Relaxed structures from a DFT study of a free-standing (011) film of 8 cation layers cut from polar orthorhombic (Pca21) ZrO2; polar axis c, 1×2 cell, with 3 × (OH⁻ added on the positive face and H⁺ added on the negative face) per 76 Å² cell

They can include metastable forms, forms that only their symmetry keeps from distorting, and reference structures, such as a clean host or a free molecule. Many lattices were held, and may come from another functional. Learned potentials proposed many of the starting structures, and made any amorphous part.

A film (6 H, 67 O and 32 Zr atoms), relaxed in r2SCAN+rVV10:
105
Lattice="5.2732 0 0 0 14.3499 0 0 0 30.9" pbc="T T F"
H 5.088 0.195 6.985
O 0.158 14.051 7.733
O 4.808 5.456 8.738
H 2.681 5.874 8.795
H 3.078 11.61 8.909
O 3.989 1.828 9.326
O 4.161 8.808 9.393
O 2.077 6.2 9.475
O 1.411 9.012 9.47
Zr 0.085 0.351 9.606
Zr 4.995 3.651 9.643
Zr 0.137 7.177 9.648
O 1.216 2.109 9.664
O 3.517 11.557 9.764
O 0.888 12.436 9.913
Zr 0.154 10.503 10.033
O 3.247 3.852 10.655
Zr 2.809 8.796 11.025
O 3.822 14.185 10.974
Zr 2.742 1.788 11.142
O 0.604 4.424 11.245
O 4.006 6.968 11.189
Zr 2.387 12.665 11.336
O 1.299 0.168 11.394
Zr 2.421 5.481 11.535
O 1.223 7.355 11.483
O 4.447 9.914 11.698
O 1.646 10.539 11.653
O 4.613 1.984 12.197
O 3.946 12.312 12.795
O 1.986 2.634 12.87
O 3.861 5.219 13.035
Zr 5.018 14.286 13.022
Zr 5.037 7.118 13.127
Zr 0.147 3.584 13.208
O 1.268 12.654 13.155
O 3.21 8.158 13.293
Zr 0.132 10.837 13.32
O 1.31 5.57 13.354
O 3.142 0.235 13.762
O 0.631 8.78 13.904
O 0.499 1.026 14.534
O 3.925 10.532 14.728
O 3.974 3.401 14.76
Zr 2.812 12.514 14.795
Zr 2.419 1.774 14.898
Zr 2.769 5.269 14.893
Zr 2.446 8.96 15.005
O 1.373 10.891 15.048
O 1.259 3.718 15.066
O 4.55 6.458 15.134
O 4.763 13.003 15.23
O 1.936 6.965 15.724
O 2.102 13.88 16.067
O 3.888 1.609 16.479
Zr 5.09 3.449 16.62
O 3.867 8.793 16.609
Zr 5.053 10.694 16.644
Zr 0.177 14.34 16.582
O 1.302 1.932 16.817
Zr 0.133 7.219 16.82
O 3.266 4.574 16.907
O 1.206 9.107 16.908
O 3.185 11.552 16.947
O 0.624 5.169 17.432
O 0.55 12.27 17.642
O 3.973 14.12 18.175
Zr 2.794 1.696 18.297
O 3.963 6.971 18.396
Zr 2.384 5.345 18.547
Zr 2.761 8.906 18.466
Zr 2.408 12.532 18.457
O 1.346 0.114 18.59
O 4.61 2.768 18.672
O 1.343 7.266 18.715
O 4.566 9.994 18.759
O 1.931 3.322 19.239
O 1.951 10.568 19.384
Zr 5.081 14.218 19.915
O 3.842 5.114 20.152
Zr 5.043 7.027 20.226
O 3.809 12.513 20.214
O 3.349 1.026 20.288
Zr 0.098 3.466 20.466
O 1.151 5.378 20.471
O 3.292 8.23 20.485
Zr 0.062 10.688 20.495
O 1.075 12.675 20.568
O 0.667 1.389 20.995
O 0.604 8.692 21.054
Zr 2.484 1.641 21.931
Zr 2.713 5.018 21.869
Zr 2.611 12.291 21.886
O 3.909 3.208 21.958
O 3.854 10.621 21.967
Zr 2.447 8.976 22.136
O 1.436 3.482 22.237
O 4.461 6.321 22.307
O 1.365 10.767 22.35
O 1.881 6.783 22.735
O 2.723 14.123 22.739
H 0.915 6.629 22.798
H 4.226 7.029 22.958
O 3.605 8.489 23.742
H 4.273 9.161 23.915

A film (6 H, 67 O and 32 Zr atoms), relaxed in r2SCAN+rVV10:
105
Lattice="5.2732 0 0 0 14.3499 0 0 0 30.6" pbc="T T F"
H 0.732 13.459 6.994
O 0.256 14.181 7.403
O 4.829 5.478 8.436
H 2.695 5.888 8.489
H 2.987 11.316 8.711
O 4.016 1.845 9.036
O 4.175 8.825 9.103
O 2.099 6.214 9.175
O 1.436 9.029 9.17
Zr 0.124 0.375 9.283
Zr 5.022 3.664 9.33
Zr 0.157 7.187 9.347
O 1.247 2.137 9.369
O 3.563 11.581 9.433
O 0.926 12.417 9.584
Zr 0.166 10.499 9.752
O 3.28 3.864 10.358
Zr 2.827 8.792 10.745
O 3.848 14.187 10.661
Zr 2.773 1.796 10.833
O 0.629 4.433 10.938
O 4.03 6.972 10.889
Zr 2.414 12.673 11.02
O 1.317 0.172 11.066
Zr 2.446 5.485 11.233
O 1.244 7.362 11.183
O 4.474 9.895 11.422
O 1.675 10.545 11.355
O 4.635 1.984 11.903
O 3.976 12.316 12.478
O 2.008 2.635 12.565
O 3.885 5.224 12.735
Zr 5.042 14.293 12.705
Zr 5.061 7.124 12.83
O 1.297 12.664 12.841
Zr 0.17 3.592 12.902
O 3.225 8.151 12.996
Zr 0.158 10.847 13.024
O 1.333 5.575 13.052
O 3.171 0.232 13.465
O 0.653 8.784 13.61
O 0.53 1.012 14.23
O 3.944 10.534 14.42
O 3.999 3.405 14.454
Zr 2.837 12.518 14.488
Zr 2.444 1.779 14.59
Zr 2.792 5.273 14.592
Zr 2.468 8.964 14.707
O 1.398 10.898 14.746
O 1.281 3.72 14.759
O 4.575 6.459 14.833
O 4.789 12.987 14.934
O 1.961 6.968 15.425
O 2.128 13.869 15.773
O 3.912 1.61 16.171
Zr 5.112 3.452 16.315
O 3.892 8.797 16.304
Zr 5.077 10.701 16.341
Zr 0.202 14.34 16.275
O 1.327 1.933 16.507
Zr 0.157 7.224 16.519
O 3.288 4.574 16.603
O 1.23 9.112 16.604
O 3.206 11.542 16.649
O 0.647 5.172 17.127
O 0.57 12.271 17.349
O 3.996 14.123 17.867
Zr 2.816 1.699 17.989
O 3.986 6.974 18.091
Zr 2.406 5.349 18.242
Zr 2.786 8.912 18.163
Zr 2.433 12.536 18.152
O 1.368 0.12 18.283
O 4.633 2.769 18.364
O 1.366 7.27 18.411
O 4.593 9.992 18.456
O 1.954 3.325 18.931
O 1.977 10.571 19.086
Zr 5.104 14.222 19.608
O 3.865 5.117 19.846
Zr 5.067 7.031 19.922
O 3.833 12.516 19.908
O 3.372 1.028 19.981
Zr 0.122 3.469 20.159
O 1.174 5.381 20.164
O 3.314 8.231 20.18
Zr 0.084 10.694 20.19
O 1.1 12.681 20.263
O 0.691 1.393 20.688
O 0.625 8.696 20.751
Zr 2.508 1.645 21.625
Zr 2.736 5.021 21.562
Zr 2.633 12.295 21.581
O 3.933 3.211 21.651
O 3.876 10.625 21.661
Zr 2.468 8.98 21.83
O 1.46 3.485 21.931
O 4.485 6.324 22.001
O 1.386 10.773 22.047
O 1.903 6.786 22.428
O 2.746 14.127 22.433
H 0.938 6.632 22.492
H 4.249 7.032 22.651
O 3.629 8.491 23.433
H 4.297 9.163 23.606

A film (6 H, 67 O and 32 Zr atoms), relaxed in r2SCAN+rVV10:
105
Lattice="5.2732 0 0 0 14.3499 0 0 0 31.5" pbc="T T F"
H 5.132 0.2 7.018
O 0.191 14.054 7.769
O 4.832 5.458 8.771
H 2.698 5.878 8.827
H 3.084 11.594 8.952
O 4.011 1.829 9.36
O 4.179 8.811 9.429
O 2.1 6.206 9.511
O 1.428 9.016 9.508
Zr 0.106 0.351 9.642
O 1.237 2.111 9.698
Zr 5.018 3.653 9.676
Zr 0.156 7.181 9.684
O 3.534 11.559 9.801
O 0.904 12.437 9.954
Zr 0.17 10.505 10.073
O 3.27 3.855 10.688
O 3.842 14.187 11.01
Zr 2.827 8.797 11.063
Zr 2.765 1.79 11.175
O 4.027 6.971 11.225
O 0.627 4.426 11.278
O 1.32 0.171 11.43
Zr 2.405 12.668 11.375
O 1.243 7.357 11.519
Zr 2.444 5.483 11.569
O 4.465 9.913 11.738
O 1.665 10.54 11.692
O 4.633 1.986 12.232
O 3.966 12.313 12.832
O 2.008 2.638 12.903
O 3.884 5.221 13.07
Zr 5.038 14.288 13.057
Zr 0.168 3.588 13.241
Zr 5.058 7.121 13.164
O 1.289 12.656 13.193
O 3.23 8.157 13.332
O 1.332 5.573 13.388
Zr 0.153 10.839 13.358
O 3.162 0.238 13.798
O 0.652 8.782 13.942
O 0.521 1.03 14.568
O 3.995 3.405 14.794
O 3.948 10.532 14.767
Zr 2.834 12.515 14.833
Zr 2.441 1.779 14.929
Zr 2.789 5.272 14.928
Zr 2.467 8.961 15.044
O 1.279 3.722 15.099
O 1.395 10.892 15.087
O 4.572 6.457 15.171
O 4.784 13.007 15.262
O 1.958 6.966 15.76
O 2.123 13.88 16.103
O 3.909 1.613 16.511
O 3.888 8.794 16.647
Zr 0.198 14.345 16.614
Zr 5.109 3.454 16.652
Zr 5.078 10.691 16.682
O 1.323 1.938 16.849
O 3.286 4.575 16.944
Zr 0.154 7.221 16.857
O 1.229 9.106 16.945
O 3.211 11.552 16.984
O 0.646 5.17 17.469
O 0.571 12.27 17.679
O 3.992 14.124 18.204
Zr 2.812 1.699 18.328
O 3.983 6.971 18.431
Zr 2.784 8.905 18.512
Zr 2.43 12.535 18.491
O 1.366 0.12 18.616
Zr 2.405 5.348 18.584
O 4.631 2.769 18.705
O 1.362 7.267 18.753
O 4.592 9.982 18.8
O 1.954 3.326 19.279
O 1.975 10.568 19.415
Zr 5.103 14.221 19.942
O 3.867 5.118 20.19
O 3.843 12.513 20.246
O 3.368 1.024 20.319
Zr 5.061 7.036 20.26
Zr 0.116 3.466 20.498
O 1.168 5.38 20.509
O 3.312 8.211 20.537
Zr 0.084 10.702 20.53
O 1.112 12.686 20.586
O 0.686 1.39 21.025
O 0.637 8.692 21.1
Zr 2.725 5.006 21.899
Zr 2.635 12.293 21.918
Zr 2.503 1.637 21.963
O 3.928 3.206 21.993
O 3.858 10.606 21.972
Zr 2.45 9 22.182
O 1.451 3.477 22.273
O 4.476 6.335 22.355
O 1.371 10.796 22.368
H 0.908 6.559 22.842
O 1.877 6.716 22.819
O 2.741 14.127 22.774
H 4.24 7.055 22.978
O 3.433 8.562 23.888
H 3.024 7.926 24.482

A film (6 H, 67 O and 32 Zr atoms), relaxed in r2SCAN+rVV10:
105
Lattice="5.2732 0 0 0 14.3499 0 0 0 31.4" pbc="T T F"
H 0.797 13.452 6.981
O 0.297 14.123 7.445
H 3.882 5.516 8.268
H 1.832 5.428 8.422
O 4.831 5.389 8.435
O 2.043 6.159 9.01
O 3.989 1.702 9.111
O 4.166 8.831 9.056
O 1.395 9.027 9.186
Zr 0.162 0.251 9.343
O 1.264 2.038 9.447
Zr 0.182 7.301 9.397
Zr 5.011 3.424 9.568
O 3.522 11.377 9.748
O 0.881 12.457 9.666
Zr 0.084 10.578 9.763
O 3.151 3.875 10.237
Zr 2.829 8.912 10.7
O 3.982 7.01 10.836
O 3.932 14.117 10.77
O 0.593 4.589 10.949
Zr 2.786 1.719 10.966
Zr 2.493 12.563 11.027
O 1.34 0.137 11.157
Zr 2.453 5.484 11.204
O 1.277 7.399 11.157
O 1.66 10.53 11.445
O 4.577 9.735 11.498
O 4.731 2.27 11.617
O 2.074 2.849 12.549
O 3.962 12.258 12.603
O 3.901 5.268 12.71
Zr 5.096 14.231 12.748
Zr 5.056 7.168 12.789
Zr 0.206 3.673 12.916
O 1.326 12.618 12.924
O 1.348 5.638 13.064
O 3.229 8.124 13.066
Zr 0.185 10.792 13.059
O 3.212 0.544 13.18
O 0.666 8.741 13.71
O 0.522 1.241 14.075
Zr 2.453 1.832 14.538
O 4.021 3.467 14.467
O 3.995 10.52 14.515
Zr 2.838 12.462 14.525
Zr 2.812 5.301 14.565
O 1.317 3.792 14.809
O 4.619 6.446 14.841
Zr 2.494 8.934 14.755
O 1.409 10.862 14.809
O 4.727 13.258 14.816
O 2.004 6.95 15.49
O 2.099 14.011 15.563
O 3.918 1.654 16.172
Zr 0.201 0.066 16.295
Zr 5.121 3.5 16.321
O 3.906 8.757 16.357
Zr 5.105 10.626 16.396
O 1.305 1.975 16.519
Zr 0.192 7.176 16.511
O 3.322 4.635 16.638
O 3.271 11.639 16.634
O 1.263 9.063 16.668
O 0.694 5.178 17.221
O 0.619 12.277 17.218
O 3.986 14.149 17.875
Zr 2.801 1.709 17.964
O 4.047 6.954 18.132
Zr 2.421 12.591 18.148
O 1.342 0.119 18.228
Zr 2.83 8.863 18.213
Zr 2.489 5.334 18.3
O 4.622 2.851 18.377
O 1.426 7.237 18.485
O 4.629 9.93 18.494
O 2.005 3.414 19
O 1.984 10.497 19.088
O 3.896 12.359 19.75
Zr 5.027 14.208 19.722
O 3.293 1.058 19.879
Zr 5.159 7.04 19.89
O 3.962 5.192 20.022
O 1.222 12.702 20.131
Zr 0.176 3.426 20.158
Zr 0.151 10.769 20.176
O 3.401 8.161 20.298
O 1.196 5.43 20.447
O 0.769 1.42 20.53
O 0.704 8.672 20.838
Zr 2.791 12.445 21.527
Zr 2.532 1.445 21.631
O 3.983 3.043 21.621
Zr 2.78 4.712 21.66
O 3.945 10.694 21.703
Zr 2.486 9.209 21.781
O 4.085 14.022 21.803
O 1.485 3.241 22.022
O 1.422 10.918 21.971
H 0.681 14.018 22.561
O 1.66 14.056 22.574
O 3.387 5.954 23.015
H 3.14 6.78 23.478
O 2.577 8.391 23.604
H 2.165 8.679 24.419

A film (6 H, 67 O and 32 Zr atoms), relaxed in r2SCAN+rVV10:
105
Lattice="5.2732 0 0 0 14.3499 0 0 0 31.3" pbc="T T F"
H 5.043 0.048 6.976
O 0.22 14.007 7.726
H 3.873 5.48 8.551
H 1.821 5.398 8.705
O 4.823 5.353 8.713
O 2.033 6.131 9.292
O 4.151 8.799 9.337
O 3.974 1.662 9.373
O 1.381 8.995 9.471
Zr 0.136 0.204 9.621
O 1.245 1.99 9.711
Zr 0.17 7.271 9.678
Zr 5 3.385 9.857
Zr 0.07 10.555 10.025
O 3.509 11.356 10.025
O 0.86 12.437 9.969
O 3.129 3.841 10.496
Zr 2.817 8.882 10.982
O 3.971 6.978 11.117
O 3.927 14.094 11.056
Zr 2.771 1.689 11.243
O 0.578 4.565 11.228
Zr 2.482 12.534 11.31
O 1.339 0.111 11.449
O 1.267 7.365 11.439
Zr 2.442 5.447 11.481
O 1.655 10.502 11.726
O 4.569 9.714 11.767
O 4.722 2.257 11.872
O 2.071 2.841 12.817
O 3.948 12.232 12.89
O 3.891 5.236 12.988
Zr 5.09 14.206 13.028
Zr 5.048 7.134 13.063
Zr 0.196 3.64 13.196
O 1.312 12.59 13.209
O 1.337 5.606 13.344
O 3.224 8.1 13.343
Zr 0.175 10.76 13.331
O 3.207 0.543 13.442
O 0.657 8.711 13.983
O 0.509 1.249 14.327
O 4.01 3.439 14.748
Zr 2.444 1.805 14.813
Zr 2.802 5.273 14.84
O 3.99 10.494 14.797
Zr 2.826 12.434 14.804
Zr 2.483 8.907 15.03
O 1.31 3.765 15.092
O 4.611 6.411 15.12
O 1.4 10.831 15.086
O 4.708 13.259 15.088
O 1.995 6.921 15.763
O 2.08 14.005 15.815
O 3.907 1.629 16.458
Zr 0.189 0.038 16.582
Zr 5.112 3.475 16.597
O 3.893 8.727 16.636
Zr 5.095 10.597 16.677
O 1.288 1.949 16.807
Zr 0.185 7.145 16.785
O 3.313 4.606 16.92
O 1.25 9.031 16.943
O 3.264 11.63 16.904
O 0.692 5.144 17.508
O 0.61 12.264 17.475
Zr 2.787 1.679 18.243
O 3.973 14.124 18.16
O 4.046 6.912 18.406
Zr 2.406 12.554 18.432
O 1.332 0.09 18.512
Zr 2.821 8.841 18.489
Zr 2.49 5.304 18.584
O 4.603 2.844 18.665
O 1.429 7.198 18.755
O 4.611 9.916 18.764
O 1.991 3.392 19.3
O 1.968 10.486 19.336
O 3.877 12.338 20.04
Zr 5.009 14.176 20.006
O 3.284 1.041 20.155
Zr 5.163 7.015 20.158
Zr 0.166 3.403 20.434
O 3.947 5.175 20.352
O 1.203 12.676 20.413
Zr 0.136 10.743 20.468
O 3.391 8.122 20.555
O 0.753 1.393 20.814
O 1.187 5.411 20.773
O 0.687 8.655 21.07
Zr 2.765 12.394 21.822
Zr 2.52 1.381 21.911
O 3.963 3.005 21.907
Zr 2.768 4.642 21.979
Zr 2.476 9.151 22.049
O 3.933 10.664 21.981
O 4.043 14.015 22.088
O 1.401 10.889 22.246
O 1.472 3.202 22.319
H 0.649 13.979 22.854
O 1.628 14.016 22.86
O 3.432 5.591 23.608
O 2.544 8.125 23.681
H 2.904 7.241 23.879
H 3.991 5.284 24.324

A film (6 H, 67 O and 32 Zr atoms), relaxed in r2SCAN+rVV10:
105
Lattice="5.2732 0 0 0 14.3499 0 0 0 30" pbc="T T F"
H 5.075 0.138 6.998
O 0.239 14.095 7.753
H 3.746 5.458 8.573
O 4.715 5.417 8.683
H 2.567 6.939 8.974
O 2.007 6.203 9.266
O 4.013 1.782 9.377
O 4.079 8.77 9.37
O 1.339 8.999 9.524
Zr 0.138 0.278 9.651
O 1.25 2.085 9.701
Zr 5.032 3.517 9.717
Zr 0.151 7.293 9.724
Zr 0.028 10.612 10.014
O 3.501 11.45 9.974
O 0.832 12.49 9.989
O 3.254 3.861 10.637
O 3.885 14.187 11.041
Zr 2.79 8.903 11.077
Zr 2.775 1.762 11.211
O 0.63 4.466 11.22
O 3.968 6.96 11.159
Zr 2.478 12.598 11.306
O 1.361 0.179 11.429
Zr 2.445 5.484 11.543
O 1.236 7.363 11.504
O 4.538 9.805 11.742
O 1.658 10.556 11.726
O 4.669 2.043 12.17
O 2.021 2.662 12.904
O 3.994 12.333 12.852
O 3.878 5.207 13.032
Zr 5.036 7.138 13.135
Zr 5.092 14.283 13.051
O 1.313 12.679 13.187
Zr 0.186 3.596 13.252
O 3.206 8.143 13.279
Zr 0.17 10.86 13.314
O 1.33 5.561 13.357
O 3.21 0.274 13.814
O 0.637 8.767 13.94
O 0.533 1.055 14.565
O 3.936 10.551 14.71
O 4.007 3.388 14.801
Zr 2.849 12.549 14.827
Zr 2.793 5.26 14.901
Zr 2.439 1.754 14.974
Zr 2.463 8.985 14.98
O 1.402 10.911 15.036
O 1.291 3.719 15.122
O 4.586 6.441 15.122
O 4.799 13.019 15.318
O 1.971 6.955 15.726
O 2.132 13.924 16.131
O 3.916 8.777 16.529
O 3.902 1.6 16.579
Zr 5.086 10.757 16.59
Zr 5.098 3.444 16.666
Zr 0.2 14.335 16.73
Zr 0.178 7.227 16.798
O 1.245 9.111 16.842
O 1.305 1.934 16.916
O 3.292 4.621 16.919
O 3.21 11.582 16.93
O 0.635 5.189 17.461
O 0.581 12.3 17.659
Zr 2.813 8.913 18.33
Zr 2.803 1.68 18.401
O 3.988 7.013 18.413
O 4.019 14.144 18.378
Zr 2.394 5.357 18.547
Zr 2.452 12.576 18.485
O 4.651 9.998 18.585
O 1.372 0.105 18.728
O 4.577 2.87 18.72
O 1.397 7.297 18.709
O 1.972 10.545 19.211
O 1.929 3.399 19.283
O 3.904 12.228 20.115
O 3.859 5.182 20.185
Zr 4.997 7.065 20.239
Zr 5.098 14.136 20.226
Zr 0.227 10.652 20.251
O 3.363 1.122 20.41
O 3.521 8.639 20.383
Zr 0.109 3.517 20.484
O 1.165 5.482 20.57
O 1.291 12.563 20.597
O 0.719 1.526 20.977
O 0.842 8.681 21.009
Zr 2.737 5.122 21.916
Zr 2.452 1.751 22.004
O 3.913 3.363 22.043
Zr 2.973 12.364 21.957
Zr 2.536 8.629 22.078
O 4.016 6.86 22.157
O 4.61 10.803 22.226
O 4.437 13.718 22.188
O 1.445 3.549 22.3
O 2.092 10.545 22.563
H 0.137 10.858 22.779
H 0.936 14.024 22.86
O 1.914 14.155 22.864
H 0.678 6.795 23.003
O 1.651 6.835 22.967

A film (6 H, 67 O and 32 Zr atoms), relaxed in r2SCAN+rVV10:
105
Lattice="5.2732 0 0 0 14.3499 0 0 0 31.8" pbc="T T F"
H 5.008 0.25 6.991
O 0.097 14.097 7.725
O 4.809 5.531 8.743
H 2.736 5.951 8.814
H 3.163 11.812 8.876
O 4.017 1.907 9.326
O 4.184 8.878 9.411
O 2.087 6.23 9.474
O 1.433 9.069 9.487
Zr 0.096 0.411 9.596
O 1.237 2.163 9.64
Zr 5.023 3.73 9.634
Zr 0.167 7.248 9.659
O 3.548 11.665 9.746
O 0.915 12.522 9.901
Zr 0.176 10.577 10.022
O 3.289 3.909 10.68
Zr 2.835 8.855 11.047
O 3.821 14.282 10.973
Zr 2.749 1.874 11.123
O 0.65 4.443 11.244
O 4.034 7.023 11.19
Zr 2.407 12.73 11.33
O 1.322 0.237 11.384
Zr 2.448 5.551 11.549
O 1.247 7.405 11.489
O 1.662 10.624 11.637
O 4.436 10.049 11.678
O 4.598 2.021 12.293
O 4.022 12.463 12.819
O 1.961 2.601 12.896
Zr 5.059 0.043 12.997
O 3.876 5.261 13.041
Zr 0.167 3.689 13.241
Zr 5.06 7.174 13.159
O 1.297 12.732 13.155
O 1.332 5.603 13.349
O 3.238 8.226 13.262
Zr 0.154 10.904 13.312
O 0.653 8.87 13.84
O 3.271 0.224 14.049
O 0.646 0.789 14.642
O 3.875 10.63 14.671
O 4.013 3.437 14.784
Zr 2.825 12.559 14.797
Zr 2.799 5.34 14.947
Zr 2.457 1.901 14.951
Zr 2.464 9.026 15
O 1.395 10.952 15.023
O 1.271 3.753 15.072
O 4.589 6.491 15.118
O 1.947 7.037 15.659
O 4.667 12.761 15.746
O 2.005 13.371 16.409
O 3.88 1.612 16.509
O 3.995 8.814 16.504
Zr 5.09 10.737 16.631
Zr 0.177 0.057 16.714
Zr 5.092 3.52 16.712
O 1.348 1.936 16.806
O 1.235 9.146 16.841
O 3.295 4.661 16.909
Zr 0.162 7.268 16.86
O 0.676 5.223 17.426
O 3.241 10.98 17.531
O 0.601 11.669 18.172
O 4.005 14.101 18.227
Zr 2.796 1.712 18.395
O 3.91 7.009 18.369
Zr 2.802 8.96 18.406
Zr 2.441 12.556 18.523
O 1.278 0.103 18.558
O 4.588 2.819 18.645
Zr 2.433 5.442 18.642
O 1.391 7.337 18.675
O 1.945 3.404 19.212
O 4.62 9.228 19.38
O 2.056 9.982 19.924
O 3.891 12.307 20.084
Zr 5.098 14.135 20.083
O 3.961 5.163 20.181
O 3.294 0.939 20.31
Zr 5.052 7.232 20.265
O 1.357 12.654 20.401
Zr 0.106 3.565 20.477
O 1.181 5.527 20.547
Zr 0.181 10.71 20.603
O 0.668 1.494 20.827
O 3.313 7.382 21.316
O 0.631 8.519 21.529
Zr 2.368 1.647 21.935
O 3.864 3.208 21.887
Zr 2.736 4.997 21.929
Zr 2.781 12.422 21.923
O 3.958 10.608 22.032
Zr 2.512 9.102 22.13
O 4.68 13.552 22.127
O 1.367 3.5 22.192
O 1.436 10.972 22.349
H 0.128 13.726 22.752
O 2.127 14.206 22.78
O 2.979 5.742 23.686
H 2.953 6.674 23.978
O 2.572 8.487 24.014
H 2.082 8.7 24.809
